Relaxed point defects in TaAsMg4Cu6O12 (C2/m)

Each is one defect in a periodic cell, named by the atoms that it adds and removes. Nearby atoms may have rearranged, and its site needn't be the most stable one. Unless it was free, the lattice is the bulk crystal's, which may come from another functional.

O in place of one Mg atom (As4Cu24Mg15O49Ta4, charge -2), loosely relaxed in r2SCAN:
96
Lattice="-1.5629 0 10.3952 -0.7814 9.1219 5.1976 -11.5295 0 0.0268" pbc="T T T"
Ta -0.027 0.053 0.054
O -4.979 0.002 1.165
Cu -8.818 1.424 1.33
O -7.017 1.362 1.649
As -6.154 0.002 2.578
Mg -6.178 3.004 2.582
O -11.611 0.791 3.465
O -5.344 1.379 3.496
O -11.072 6.006 3.54
O -11.037 3.391 3.635
O -5.287 4.569 3.653
Cu -3.444 4.596 3.748
Cu -9.247 3.235 3.818
Cu -9.261 6.023 3.821
Cu -3.592 1.457 3.948
O -1.627 4.618 4.001
O -7.45 3.072 4.209
O -7.454 6.057 4.208
O -1.987 1.636 4.648
Ta -0.844 0.105 5.111
Mg -6.54 1.492 5.194
Mg -12.301 3.103 5.178
Ta -6.558 4.564 5.183
Mg -0.787 6.076 5.155
Mg -6.565 7.641 5.18
O -11.388 1.489 6.2
O -5.647 3.085 6.167
O -5.662 6.053 6.164
O -11.415 7.627 6.189
O -5.722 0.013 6.388
O -11.492 4.571 6.419
Cu -3.886 0.028 6.633
Cu -9.615 1.411 6.59
Cu -3.84 3.132 6.583
Cu -9.665 4.573 6.648
Cu -3.861 5.951 6.556
Cu -9.625 7.688 6.554
O -2.169 8.88 6.562
Cu -3.948 9.019 6.593
O -7.823 4.564 6.726
O -7.787 1.371 6.849
O -2.043 5.882 6.835
O -2.018 3.206 6.897
O -7.801 7.755 6.857
Mg -1.251 7.504 7.728
As -6.941 0.004 7.787
Mg -12.698 1.546 7.824
Mg -6.938 3.004 7.788
As -12.699 4.545 7.832
Mg -6.936 6.126 7.787
O -6.096 1.37 8.729
O -11.844 5.912 8.745
O -6.068 7.761 8.708
O -11.839 3.2 8.775
O -6.042 4.566 8.849
O -11.829 -0.001 8.867
O -11.613 8.644 8.945
Cu -10.005 0.002 8.974
Cu -4.264 1.431 8.989
Cu -10.02 3.144 9.04
Cu -4.199 4.554 8.953
Cu -10.015 5.984 9.013
Cu -4.247 7.736 9.008
Cu -9.853 8.921 9.017
O -8.157 0.006 9.191
O -2.376 4.579 9.213
O -8.081 9.117 9.221
O -2.49 1.516 9.417
O -8.214 3.09 9.415
O -8.208 6.048 9.414
O -2.461 7.647 9.381
Mg -7.339 1.488 10.383
Ta -7.293 4.566 10.398
Mg -13.074 6.095 10.433
Mg -7.29 7.64 10.399
Mg -13.1 3.078 10.49
O -12.101 1.48 11.236
O -6.426 3.069 11.376
O -6.417 6.063 11.377
O -12.214 7.7 11.402
O -12.251 4.607 11.598
Cu -4.626 3.214 11.793
Cu -10.435 4.598 11.839
Cu -4.612 6.005 11.779
Cu -10.416 7.742 11.751
O -8.593 4.574 11.912
O -2.848 9.118 11.922
O -2.829 3.331 12.022
O -2.797 5.981 12.04
O -8.574 7.768 12.041
As -1.954 4.575 12.99
Mg -7.726 6.137 12.986
Mg -13.478 7.609 13
O -6.868 7.768 13.927
Cu -5.023 7.72 14.197
O -3.231 7.653 14.55

O in place of one Mg atom (As4Cu24Mg15O49Ta4, charge -4), loosely relaxed in r2SCAN:
96
Lattice="-1.5629 0 10.3952 -0.7814 9.1219 5.1976 -11.5295 0 0.0268" pbc="T T T"
O -10.711 1.417 1.01
Cu -8.91 1.359 1.33
O -7.051 1.352 1.658
Mg -11.912 1.634 2.614
Mg -6.159 2.982 2.591
O -5.302 1.353 3.529
O -10.996 3.242 3.623
O -11.038 6.013 3.623
O -10.988 0.029 3.745
O -5.208 4.557 3.65
Cu -3.355 4.576 3.723
Cu -9.179 0.026 3.782
Cu -3.464 1.388 3.815
Cu -9.187 3.186 3.89
Cu -9.218 6.033 3.886
O -1.55 4.668 4.071
O -1.676 1.532 4.217
O -7.379 3.099 4.234
O -7.397 6.013 4.238
Mg -6.536 1.479 5.192
Mg -12.265 3.144 5.216
Ta -6.397 4.563 5.225
Mg -12.281 6.186 5.246
Mg -6.572 7.636 5.203
O -11.387 1.495 6.129
O -11.439 7.747 6.147
O -5.617 3.039 6.194
O -5.613 6.084 6.207
O -11.431 4.658 6.375
O -5.757 9.097 6.401
Cu -9.611 1.412 6.499
Cu -9.661 7.789 6.467
Cu -9.612 4.611 6.611
Cu -3.798 6.089 6.642
Cu -3.898 0.111 6.66
Cu -3.8 3.052 6.654
O -7.764 4.564 6.709
Cu -3.884 9.028 6.733
O -7.806 1.366 6.827
O -1.955 3.244 6.793
O -1.967 5.956 6.861
O -7.828 7.741 6.862
O -2.029 8.963 6.988
As -6.957 0.008 7.791
Mg -12.476 1.622 7.801
Mg -6.967 3.001 7.788
As -12.655 4.567 7.826
Mg -6.952 6.119 7.805
Mg -12.529 7.547 7.816
As -6.946 9.104 7.788
O -11.697 3.262 8.606
O -6.143 1.368 8.704
O -6.089 7.748 8.737
Cu -4.265 1.579 8.782
O -5.991 4.549 8.83
O -11.765 5.945 8.79
O -11.855 0.064 8.929
O -2.445 1.425 8.886
Cu -4.139 4.497 8.926
Cu -4.21 7.69 8.898
Cu -9.944 3.24 9.02
O -2.337 4.625 9.124
Cu -9.953 5.948 9.079
O -8.135 9.113 9.213
O -2.423 7.576 9.414
O -8.164 3.113 9.454
O -8.15 6.005 9.458
Ta -1.623 9.092 10.35
Ta -1.992 0.335 10.399
Mg -7.325 1.468 10.397
Ta -7.133 4.537 10.445
Mg -13.044 5.945 10.44
Mg -7.312 7.629 10.4
O -3.887 1.324 10.743
O -6.395 3.007 11.401
O -6.382 6.092 11.415
O -12.181 7.686 11.413
Cu -4.514 3.081 11.643
O -6.527 9.118 11.578
O -12.163 4.713 11.751
Cu -4.573 5.909 11.79
Cu -10.406 7.704 11.806
O -2.847 9.086 11.846
Cu -10.365 4.617 11.898
O -8.52 4.555 11.922
O -2.76 6.004 12.085
O -8.575 7.75 12.058
O -2.786 3.318 12.236
As -13.421 4.624 13.041
Mg -7.715 6.122 12.998
Mg -13.469 7.659 13.098
O -6.893 7.769 13.939
Cu -5.07 7.753 14.236
Cu -10.833 9.103 14.284
O -8.963 9.117 14.407
O -3.296 7.716 14.642

O in place of one Mg atom (As4Cu24Mg15O49Ta4, charge -3, atomic moments summing to 1 μB), loosely relaxed in r2SCAN:
96
Lattice="-1.5629 0 10.3952 -0.7814 9.1219 5.1976 -11.5295 0 0.0268" pbc="T T T"
O -10.69 1.399 1.013
Cu -8.89 1.371 1.338
O -7.03 1.364 1.662
Mg -11.867 1.622 2.637
Mg -6.143 2.995 2.596
O -5.291 1.367 3.534
O -11.003 3.233 3.622
O -11.046 5.991 3.61
O -5.22 4.569 3.663
Cu -3.367 4.577 3.742
O -10.972 0.018 3.755
Cu -9.16 0.019 3.785
Cu -3.458 1.424 3.829
Cu -9.193 3.179 3.877
Cu -9.228 6.042 3.866
O -7.334 0.002 4.019
O -1.556 4.647 4.055
O -1.67 1.517 4.234
O -7.387 3.093 4.232
O -7.408 6.038 4.232
Mg -6.519 1.49 5.199
Mg -12.267 3.138 5.216
Ta -6.458 4.575 5.209
Mg -12.28 6.171 5.236
Mg -6.558 7.65 5.206
O -11.381 1.494 6.142
O -11.451 7.749 6.142
O -5.609 3.068 6.194
O -5.61 6.077 6.196
O -5.723 0.004 6.39
O -11.447 4.655 6.373
O -5.733 9.11 6.414
Cu -9.605 1.412 6.524
Cu -9.664 7.803 6.472
Cu -3.884 0.022 6.636
Cu -3.793 3.121 6.597
Cu -9.631 4.615 6.622
Cu -3.798 6.028 6.609
O -7.781 4.573 6.714
O -7.793 1.367 6.83
O -1.965 3.241 6.792
O -1.977 5.964 6.85
Cu -3.867 9.069 6.806
O -7.819 7.76 6.863
O -2.017 9.018 7.005
As -6.951 0.014 7.797
Mg -12.49 1.624 7.804
Mg -6.962 3.011 7.787
As -12.66 4.572 7.826
Mg -6.944 6.129 7.801
Mg -12.545 7.551 7.817
As -6.939 9.119 7.79
O -11.712 3.267 8.605
O -6.121 1.382 8.698
O -6.074 7.755 8.736
Cu -4.239 1.576 8.773
O -6 4.559 8.841
O -11.779 5.951 8.783
O -11.862 0.058 8.932
O -2.431 1.476 8.941
Cu -4.15 4.532 8.91
Cu -9.958 3.239 9.015
Cu -4.224 7.694 8.973
O -2.353 4.633 9.112
Cu -9.965 5.966 9.065
O -8.171 0.008 9.21
O -8.177 3.108 9.445
O -8.163 6.027 9.446
O -2.435 7.592 9.419
Ta -1.947 0.301 10.397
Mg -7.313 1.478 10.395
Ta -7.192 4.549 10.428
Mg -13.05 5.933 10.436
Mg -7.311 7.637 10.403
Ta -1.591 9.092 10.367
O -3.959 1.112 10.627
O -6.391 3.033 11.386
O -6.384 6.083 11.403
O -12.178 7.669 11.418
Cu -4.538 3.065 11.701
O -12.182 4.68 11.739
Cu -4.582 5.967 11.806
Cu -10.4 7.696 11.817
Cu -10.382 4.599 11.905
O -8.534 4.562 11.925
O -2.84 9.09 11.865
O -2.768 5.979 12.074
O -8.566 7.762 12.059
O -2.798 3.264 12.224
As -13.435 4.594 13.027
Mg -7.705 6.132 12.997
Mg -13.46 7.634 13.094
O -6.882 7.778 13.94
Cu -5.053 7.708 14.195
Cu -10.829 9.111 14.281
O -3.286 7.702 14.632

O in place of one Ta atom (As4Cu24Mg16O49Ta3, charge -1, atomic moments summing to 1.8 μB), loosely relaxed in r2SCAN:
96
Lattice="-1.5629 0 10.3952 -0.7814 9.1219 5.1976 -11.5295 0 0.0268" pbc="T T T"
O -10.534 1.706 1.109
O -4.952 0.013 1.201
Cu -8.84 1.415 1.369
O -7.014 1.355 1.664
Mg -0.38 1.485 2.464
As -6.152 0.009 2.608
Mg -6.174 3 2.608
As -0.403 4.564 2.602
O -5.305 1.372 3.544
O -11.096 3.214 3.573
O -11.056 5.921 3.569
O -5.277 4.557 3.677
Cu -9.199 0.01 3.755
Cu -3.465 1.43 3.773
Cu -9.272 3.145 3.813
Cu -3.436 4.566 3.772
Cu -9.232 5.98 3.817
O -7.364 0.004 4.013
O -1.612 4.596 4.025
O -1.687 1.487 4.204
O -7.465 3.081 4.228
O -7.435 6.058 4.229
O -1.113 8.673 4.96
Ta -0.797 0.001 5.171
Mg -6.553 1.486 5.205
Mg -0.798 3.064 5.193
Ta -6.556 4.559 5.208
Mg -6.529 7.644 5.212
Mg -12.225 6.032 5.268
O -11.414 1.477 6.177
O -5.657 3.073 6.191
O -5.644 6.041 6.188
O -5.733 0.01 6.404
O -11.481 4.5 6.424
O -11.26 7.346 6.369
Cu -9.637 1.411 6.61
Cu -3.854 3.126 6.608
Cu -3.843 5.946 6.578
Cu -9.58 7.706 6.598
Cu -9.661 4.538 6.673
O -7.821 4.57 6.745
Cu -3.921 9.093 6.706
O -2.031 3.179 6.85
O -2.027 5.882 6.845
O -7.802 1.36 6.869
O -7.766 7.768 6.865
O -2.187 9.065 6.904
Mg -1.159 7.585 7.716
As -6.934 0.006 7.812
Mg -6.955 3.005 7.81
As -1.179 4.534 7.799
Mg -6.923 6.129 7.813
Mg -12.707 1.489 7.916
O -6.104 1.375 8.747
O -6.079 7.77 8.75
O -11.846 3.198 8.759
O -11.861 5.898 8.765
O -6.06 4.561 8.883
O -11.804 9.113 8.906
Cu -4.286 1.525 8.979
Cu -10.038 3.151 9.041
Cu -4.216 4.524 8.972
Cu -10.041 5.97 9.019
Cu -4.246 7.708 9.005
O -2.392 4.565 9.202
O -2.586 1.721 9.277
O -8.239 3.077 9.431
O -8.236 6.058 9.423
O -2.467 7.615 9.419
Mg -7.334 1.487 10.41
Mg -13.09 2.994 10.427
Ta -7.352 4.568 10.407
Mg -1.577 6.035 10.385
Mg -7.328 7.647 10.405
O -6.447 3.087 11.39
O -6.437 6.051 11.386
O -12.174 7.62 11.35
O -12.298 4.596 11.621
Cu -4.651 3.175 11.802
Cu -4.637 5.997 11.792
Cu -10.405 7.701 11.807
Cu -4.677 9.1 11.842
Cu -10.472 4.571 11.863
O -8.625 4.572 11.94
O -2.855 9.085 11.905
O -2.839 3.233 12.07
O -2.822 5.962 12.089
O -8.571 7.763 12.076
Mg -7.707 6.13 13.011
Mg -13.4 7.591 13.037
O -12.439 9.097 13.843
O -6.85 7.778 13.948
Cu -10.719 9.11 14.036
Cu -5.035 7.829 14.294
O -8.915 9.119 14.416
O -3.24 7.606 14.662

O in place of one Ta atom (As4Cu24Mg16O49Ta3, charge -3, atomic moments summing to 1.9 μB), loosely relaxed in r2SCAN:
96
Lattice="-1.5629 0 10.3952 -0.7814 9.1219 5.1976 -11.5295 0 0.0268" pbc="T T T"
O -11.193 0.429 0.272
O -10.638 1.541 1.002
O -4.973 0.007 1.177
Cu -8.846 1.301 1.334
Cu -3.15 0.014 1.45
O -7.028 1.351 1.669
O -1.449 0.009 1.82
Mg -0.488 1.514 2.565
Mg -6.172 2.988 2.606
O -5.31 1.361 3.54
O -11.055 3.155 3.523
O -11.035 5.882 3.531
O -11.02 0.038 3.715
O -5.261 4.549 3.668
Cu -9.199 0.003 3.766
Cu -3.469 1.414 3.807
Cu -9.24 3.118 3.82
Cu -3.405 4.591 3.753
Cu -9.229 5.959 3.817
O -1.572 4.52 3.991
O -7.439 3.071 4.232
O -7.432 6.028 4.231
O -1.698 1.512 4.27
Mg -6.551 1.47 5.208
Mg -12.296 3.084 5.228
Ta -6.51 4.552 5.213
Mg -0.785 6.169 5.182
Mg -6.545 7.635 5.203
O -11.413 1.506 6.187
O -5.648 3.052 6.195
O -5.642 6.049 6.187
O -11.284 7.408 6.341
O -11.481 4.551 6.409
Cu -9.638 1.404 6.606
Cu -3.84 3.133 6.616
Cu -9.657 4.604 6.647
Cu -3.835 5.988 6.567
Cu -9.579 7.615 6.619
O -2.083 0.006 6.695
O -7.808 4.558 6.733
O -2.013 3.226 6.838
O -7.805 1.352 6.861
O -2.025 5.921 6.854
O -7.76 7.746 6.873
Mg -12.678 7.639 7.704
Mg -6.958 2.985 7.803
As -12.696 4.584 7.808
Mg -6.924 6.12 7.806
As -6.929 9.116 7.798
Mg -1.211 1.518 7.889
O -11.678 0.028 8.639
O -6.125 1.354 8.745
O -6.073 7.761 8.747
O -11.847 3.231 8.762
O -11.841 5.93 8.768
Cu -9.963 0.004 8.939
O -6.056 4.549 8.865
Cu -4.21 4.555 8.933
Cu -4.301 1.443 9.018
Cu -10.032 3.16 9.025
Cu -10.015 5.997 8.995
Cu -4.229 7.724 8.984
O -2.606 1.785 9.241
O -2.389 4.624 9.184
O -8.14 9.109 9.209
O -8.231 3.083 9.428
O -8.212 6.045 9.426
O -2.455 7.629 9.439
Mg -1.664 3.064 10.338
Mg -7.352 1.477 10.399
Ta -7.305 4.562 10.409
Mg -13.076 6.054 10.413
Mg -7.323 7.637 10.408
Ta -1.569 9.119 10.408
O -6.448 3.059 11.389
O -6.422 6.047 11.39
O -12.194 7.622 11.391
O -12.265 4.515 11.584
O -6.526 9.117 11.602
Cu -4.644 3.117 11.792
Cu -10.442 4.544 11.838
Cu -4.615 5.998 11.835
Cu -10.419 7.698 11.817
O -8.598 4.56 11.935
Cu -4.69 9.107 11.892
O -2.822 3.198 12.048
O -2.778 5.896 12.025
O -8.582 7.747 12.061
As -13.478 4.553 13.008
Mg -7.719 6.121 13.005
As -7.734 9.111 13.01
Mg -1.999 7.63 13.121
O -6.891 7.755 13.94
Cu -5.054 7.632 14.203
O -8.931 9.107 14.425
O -3.347 7.415 14.49

O in place of one Ta atom (As4Cu24Mg16O49Ta3, charge -5), loosely relaxed in r2SCAN:
96
Lattice="-1.5629 0 10.3952 -0.7814 9.1219 5.1976 -11.5295 0 0.0268" pbc="T T T"
O -10.303 2.153 1.385
Cu -8.672 1.562 1.539
O -6.898 1.328 1.681
Mg -0.437 1.435 2.402
Mg -6.103 2.964 2.621
O -11.057 5.944 3.541
O -5.273 1.31 3.567
O -11.057 3.268 3.604
O -11.01 0.012 3.679
O -5.259 4.539 3.672
Cu -3.406 4.653 3.745
Cu -3.429 1.359 3.762
Cu -9.234 3.147 3.822
Cu -9.249 5.999 3.837
O -1.589 4.552 3.988
O -1.665 1.525 4.203
O -7.414 3.038 4.222
O -7.439 5.993 4.237
Mg -6.556 1.439 5.206
Mg -0.779 3.088 5.172
Ta -6.51 4.519 5.22
Mg -0.788 6.186 5.174
Mg -6.578 7.6 5.201
O -11.432 1.504 6.146
O -5.669 3.017 6.207
O -5.653 6.02 6.191
O -11.269 7.356 6.324
O -11.486 4.529 6.407
O -5.756 9.063 6.351
Cu -9.676 1.371 6.613
Cu -9.667 4.613 6.642
Cu -3.841 6.004 6.583
Cu -9.581 7.597 6.612
Cu -3.959 9.013 6.643
Cu -3.858 3.062 6.688
O -7.814 4.533 6.735
O -7.835 1.319 6.844
O -2.016 3.237 6.785
O -2.03 5.906 6.852
O -7.757 7.715 6.884
O -2.308 9.014 7.104
Mg -12.635 7.609 7.674
Mg -6.995 2.958 7.798
As -1.177 4.557 7.77
Mg -6.932 6.087 7.808
As -6.9 9.068 7.806
Mg -1.213 1.481 7.87
O -6.191 1.33 8.735
O -11.859 3.201 8.738
O -11.847 5.902 8.765
O -6.068 7.71 8.754
Cu -4.376 1.5 8.894
O -6.067 4.518 8.863
Cu -4.207 4.481 8.929
Cu -4.212 7.686 8.942
Cu -9.97 9.094 8.917
O -2.705 1.851 9.049
Cu -10.052 3.124 9.022
Cu -10.019 5.99 8.965
O -2.384 4.6 9.186
O -8.127 9.084 9.206
O -8.245 3.054 9.439
O -8.215 6.021 9.424
O -2.461 7.59 9.457
Mg -1.671 2.921 10.314
Mg -7.336 1.439 10.397
Ta -7.316 4.534 10.408
Mg -1.562 6.043 10.38
Mg -7.333 7.611 10.406
Ta -1.578 9.115 10.353
O -12.672 1.119 11.025
O -12.188 7.631 11.329
O -6.417 3.045 11.377
O -6.445 6.031 11.389
O -12.265 4.659 11.615
O -6.555 9.088 11.602
Cu -4.611 3.147 11.782
Cu -4.64 6.018 11.849
Cu -10.437 7.686 11.824
O -2.888 9.12 11.832
O -8.585 4.525 11.946
Cu -10.444 4.556 11.865
Cu -4.713 9.106 11.888
O -2.797 3.225 12.05
O -2.809 5.925 12.022
O -8.597 7.711 12.054
As -13.464 4.588 13.012
Mg -7.736 6.092 13.007
As -7.771 9.079 13.007
Mg -2.02 7.646 13.101
O -12.468 9.118 13.752
O -6.926 7.726 13.94
Cu -10.781 9.086 14.129
Cu -5.088 7.618 14.197
O -8.962 9.074 14.429
O -3.385 7.405 14.466

O in place of one Ta atom (As4Cu24Mg16O49Ta3, charge -7), loosely relaxed in r2SCAN:
96
Lattice="-1.5629 0 10.3952 -0.7814 9.1219 5.1976 -11.5295 0 0.0268" pbc="T T T"
O -10.479 1.728 1.151
O -4.889 0.029 1.26
Cu -8.775 1.485 1.437
Cu -3.077 0.036 1.538
O -6.943 1.39 1.734
O -1.371 0.016 1.841
Mg -11.839 1.483 2.518
As -6.101 0.027 2.644
Mg -6.086 3.016 2.621
As -0.411 4.541 2.589
O -5.27 1.405 3.585
O -11.064 3.209 3.589
O -11.093 5.907 3.558
Cu -9.158 0.003 3.736
O -5.281 4.596 3.678
O -10.986 0.012 3.794
Cu -3.442 1.423 3.828
Cu -9.232 3.114 3.797
Cu -3.432 4.582 3.751
Cu -9.275 5.977 3.821
O -7.324 0.019 4.016
O -1.61 4.464 3.982
O -7.41 3.117 4.162
O -7.483 6.058 4.249
O -1.68 1.498 4.27
Mg -6.547 1.509 5.236
Mg -0.796 3.095 5.193
Ta -6.601 4.571 5.208
Ta -12.296 0.018 5.277
Mg -12.209 6.237 5.294
Mg -6.545 7.662 5.262
O -11.449 1.555 6.152
O -5.616 3.153 6.173
O -5.615 6.052 6.177
O -5.71 0.023 6.28
O -11.49 4.545 6.415
Cu -9.673 1.731 6.491
Cu -3.919 0.014 6.57
O -7.897 1.85 6.612
Cu -3.838 3.138 6.647
Cu -3.811 5.995 6.561
O -11.179 7.306 6.554
Cu -9.658 4.64 6.681
Cu -9.496 7.621 6.743
O -2.014 3.234 6.838
O -7.799 4.682 6.763
O -2.007 5.939 6.87
O -7.681 7.764 6.941
Mg -6.934 3.034 7.808
As -12.693 4.577 7.834
Mg -6.824 6.148 7.831
Mg -12.657 7.655 7.752
As -7.13 0.043 7.872
Mg -1.25 1.519 7.934
O -11.569 0.13 8.471
O -11.844 3.227 8.75
O -6.143 1.461 8.799
O -11.855 5.896 8.824
O -6.031 7.778 8.795
O -6.046 4.562 8.888
Cu -4.325 1.598 9.017
Cu -10.03 3.066 9.005
Cu -4.201 4.443 8.988
Cu -10.01 6.057 8.972
Cu -4.206 7.762 9.05
Cu -9.965 0.135 9.11
O -2.378 4.602 9.199
O -2.612 1.798 9.274
O -8.233 3.087 9.435
O -8.181 6.047 9.352
O -2.437 7.628 9.453
O -8.238 0.039 9.61
Mg -13.072 2.935 10.434
Ta -7.392 4.585 10.394
Mg -1.582 6.037 10.401
Mg -7.322 7.655 10.435
Mg -7.287 1.507 10.459
O -6.417 3.111 11.385
O -6.419 6.006 11.374
O -12.253 7.59 11.405
O -12.279 4.577 11.618
Cu -10.461 7.423 11.634
Cu -4.606 3.11 11.738
Cu -4.626 5.955 11.773
O -8.693 7.351 11.802
Cu -10.456 4.493 11.863
O -8.604 4.485 11.946
O -2.881 9.117 11.925
O -2.811 5.854 11.997
O -2.801 3.176 12.062
Mg -7.775 6.122 12.993
Mg -13.438 7.713 13.209
O -7.023 7.71 13.99
Cu -5.252 7.489 14.084
O -3.585 6.962 14.21
O -2.787 8.023 14.952

O in place of one Ta atom (As4Cu24Mg16O49Ta3, charge -2, atomic moments summing to 2.8 μB), loosely relaxed in r2SCAN:
96
Lattice="-1.5629 0 10.3952 -0.7814 9.1219 5.1976 -11.5295 0 0.0268" pbc="T T T"
O -10.634 1.55 1.009
O -4.976 0.002 1.186
Cu -8.845 1.321 1.348
Cu -3.159 0.017 1.479
O -7.029 1.348 1.67
O -1.452 0.01 1.802
Mg -0.493 1.518 2.565
Mg -6.173 2.987 2.606
O -5.312 1.358 3.541
O -11.063 3.159 3.525
O -11.036 5.885 3.536
O -11.027 0.035 3.705
O -5.26 4.547 3.671
Cu -9.206 0.007 3.772
Cu -3.475 1.413 3.816
Cu -9.246 3.123 3.821
Cu -3.41 4.552 3.753
Cu -9.226 5.953 3.811
O -1.58 4.53 3.993
O -7.445 3.07 4.232
O -7.431 6.034 4.228
O -1.701 1.508 4.267
Mg -6.553 1.468 5.206
Mg -12.3 3.081 5.229
Ta -6.52 4.552 5.209
Mg -12.305 6.137 5.214
Mg -6.545 7.634 5.205
O -11.409 1.503 6.187
O -5.649 3.055 6.193
O -5.647 6.046 6.187
O -11.299 7.414 6.329
O -11.481 4.552 6.408
Cu -9.633 1.402 6.605
Cu -3.841 3.139 6.597
Cu -9.658 4.593 6.65
Cu -3.845 5.975 6.58
Cu -9.594 7.617 6.62
O -2.076 0.001 6.699
O -7.812 4.559 6.734
O -2.017 3.219 6.844
O -2.032 5.915 6.849
O -7.8 1.349 6.866
O -7.775 7.745 6.872
Mg -1.169 7.633 7.682
Mg -6.955 2.988 7.804
As -1.169 4.581 7.782
Mg -6.926 6.119 7.809
As -6.939 9.114 7.804
Mg -1.198 1.52 7.879
O -11.673 0.024 8.642
O -6.113 1.354 8.747
O -6.075 7.76 8.746
O -11.848 3.231 8.764
O -11.844 5.934 8.758
Cu -9.955 0.002 8.923
O -6.057 4.55 8.87
Cu -4.214 4.573 8.938
Cu -4.295 1.429 9.024
Cu -10.034 3.159 9.03
Cu -10.021 5.995 9.003
Cu -4.235 7.718 8.999
O -2.602 1.765 9.246
O -2.392 4.617 9.185
O -8.15 9.108 9.211
O -8.233 3.076 9.427
O -8.22 6.046 9.428
O -2.457 7.633 9.437
Mg -1.659 3.071 10.342
Mg -7.351 1.473 10.402
Ta -7.318 4.558 10.407
Mg -13.078 6.055 10.411
Mg -7.323 7.637 10.407
Ta -1.564 9.121 10.404
O -12.738 0.444 10.67
O -6.45 3.059 11.386
O -6.42 6.043 11.388
O -12.188 7.625 11.388
O -12.27 4.523 11.586
O -6.517 9.118 11.6
Cu -4.649 3.123 11.793
Cu -10.445 4.554 11.841
Cu -4.61 5.979 11.794
Cu -10.41 7.696 11.814
Cu -4.68 9.12 11.845
O -8.601 4.561 11.937
O -2.827 3.203 12.046
O -2.784 5.907 12.033
O -8.573 7.747 12.069
As -13.478 4.554 13.008
Mg -7.711 6.119 13.008
As -7.723 9.111 13.009
Mg -13.495 7.622 13.124
O -6.862 7.76 13.946
Cu -5.03 7.693 14.228
O -8.923 9.104 14.419
O -3.333 7.419 14.489

O in place of one Ta atom (As4Cu24Mg16O49Ta3, charge -4, atomic moments summing to 0.9 μB), loosely relaxed in r2SCAN:
96
Lattice="-1.5629 0 10.3952 -0.7814 9.1219 5.1976 -11.5295 0 0.0268" pbc="T T T"
O -10.33 0.416 0.394
O -10.529 1.7 1.106
O -4.975 0.035 1.205
Cu -3.14 0.008 1.452
Cu -8.773 1.694 1.583
O -6.971 1.421 1.711
Mg -0.486 1.457 2.502
As -6.148 0.031 2.631
Mg -6.126 3.032 2.643
O -11.066 3.139 3.515
O -11.05 5.853 3.502
O -5.298 1.384 3.587
O -5.271 4.594 3.699
Cu -3.413 4.631 3.746
Cu -9.207 0.009 3.781
Cu -3.455 1.392 3.801
Cu -9.241 3.113 3.802
Cu -9.247 5.972 3.812
O -7.368 0.026 4.036
O -1.586 4.482 3.969
O -1.682 1.467 4.228
O -7.452 6.061 4.25
O -7.437 3.099 4.255
Mg -0.809 6.115 5.149
Mg -6.559 1.5 5.234
Mg -0.784 3.036 5.171
Ta -6.536 4.586 5.236
Mg -6.568 7.673 5.228
O -11.414 1.474 6.14
O -5.673 3.087 6.219
O -5.671 6.084 6.212
O -11.276 7.26 6.334
O -5.765 0.024 6.427
O -11.504 4.489 6.383
Cu -9.651 1.398 6.603
Cu -9.683 4.614 6.64
Cu -3.858 5.993 6.579
Cu -9.596 7.616 6.62
Cu -3.926 0 6.7
Cu -3.866 3.091 6.653
O -2.029 3.173 6.812
O -7.831 4.589 6.754
O -2.047 5.867 6.826
O -7.82 1.387 6.88
O -7.777 7.802 6.893
O -2.206 9.091 6.927
Mg -1.161 7.609 7.619
As -6.972 0.026 7.837
Mg -6.976 3.018 7.826
As -1.184 4.531 7.754
Mg -6.954 6.158 7.824
Mg -1.24 1.454 7.885
O -11.86 3.184 8.736
O -11.865 5.876 8.742
O -6.143 1.39 8.764
O -6.085 7.784 8.767
Cu -4.225 4.525 8.928
O -6.077 4.586 8.883
O -11.803 9.114 8.869
Cu -4.305 1.486 9.003
Cu -10.054 3.177 9.03
Cu -10.039 6 8.965
Cu -4.229 7.72 8.951
O -2.4 4.573 9.163
O -8.171 0.025 9.256
O -2.593 1.691 9.251
O -8.254 3.108 9.449
O -8.239 6.082 9.442
O -2.456 7.594 9.402
Mg -1.68 2.989 10.314
Mg -7.348 1.51 10.423
Ta -7.337 4.595 10.421
Mg -1.564 6.008 10.35
Mg -7.338 7.671 10.427
Ta -13.082 9.074 10.409
O -12.188 7.562 11.327
O -6.448 3.104 11.395
O -6.448 6.08 11.403
O -12.282 4.497 11.563
Cu -4.642 3.112 11.774
Cu -10.453 4.49 11.842
Cu -4.636 6.002 11.837
Cu -10.43 7.708 11.82
O -2.883 9.08 11.833
O -2.827 3.17 12.032
O -8.602 4.59 11.964
O -2.796 5.861 11.992
O -8.593 7.778 12.081
As -1.955 4.517 12.957
Mg -7.735 6.154 13.028
Mg -2.035 7.574 13.076
O -12.451 9.062 13.685
O -6.919 7.789 13.966
Cu -10.767 9.092 14.123
Cu -5.081 7.631 14.199
O -3.383 7.326 14.434
